Relaxed point defects in ZrTa3C4 (R-3m)

Each is one defect in a periodic cell, named by the atoms that it adds and removes. Nearby atoms may have rearranged, and its site needn't be the most stable one. Unless it was free, the lattice is the bulk crystal's, which may come from another functional.

One interstitial H atom (C12HTa9Zr3), relaxed in r2SCAN with the lattice free:
25
Lattice="0 5.5558 0.0025 -4.8183 -13.8895 -0.0063 0 -1.8472 10.4397" pbc="T T T"
Zr -4.73 -8.372 0.035
Zr -3.274 -5.594 0.036
Zr -1.593 -2.685 0.035
C -3.187 -9.258 1.418
C -1.593 -0.904 1.419
C 0 1.853 1.423
Ta -1.593 -4.629 2.644
Ta -4.815 -10.173 2.682
Ta -3.19 -7.395 2.683
C -4.808 -13.883 3.948
C -3.197 -5.549 3.951
C -1.593 -2.765 3.954
Ta -4.813 -12.032 5.202
Ta -3.192 -9.254 5.204
Ta -1.593 -0.91 5.263
C -4.812 -10.174 6.488
C -3.193 -7.396 6.489
C -1.593 -4.627 6.493
Ta -4.759 -13.857 7.761
Ta -3.246 -5.524 7.765
Ta -1.593 -2.82 7.765
C -1.593 -0.917 8.945
C -4.804 -12.029 9.025
C -3.201 -9.251 9.027
H -1.593 -0.918 10.074
